Relaxed structures: PdPtNiTe6

In PdPtNiTe6, every Ni atom was replaced by Mn, Fe, Co or Zn. Each began in the structure of PdPtNiTe6, and the atoms and the lattice relaxed within its symmetry.

PdPtNiTe6 (P312), relaxed in PBEsol (VASP):
{"group": "P312", "cell": {"a": 6.885, "c": 5.125}, "sites": [["Ni", "1a", 0, 0, 0], ["Pd", "1e", "2/3", "1/3", 0], ["Pt", "1c", "1/3", "2/3", 0], ["Te", "6l", 0.0012, 0.3226, 0.2597]]}

PdPtZnTe6 (P312), held on the lattice of PdPtNiTe6, relaxed in PBEsol (VASP):
{"group": "P312", "cell": {"a": 6.885, "c": 5.125}, "sites": [["Pd", "1e", "2/3", "1/3", 0], ["Pt", "1c", "1/3", "2/3", 0], ["Te", "6l", 0.0016, 0.3395, 0.2752], ["Zn", "1a", 0, 0, 0]]}
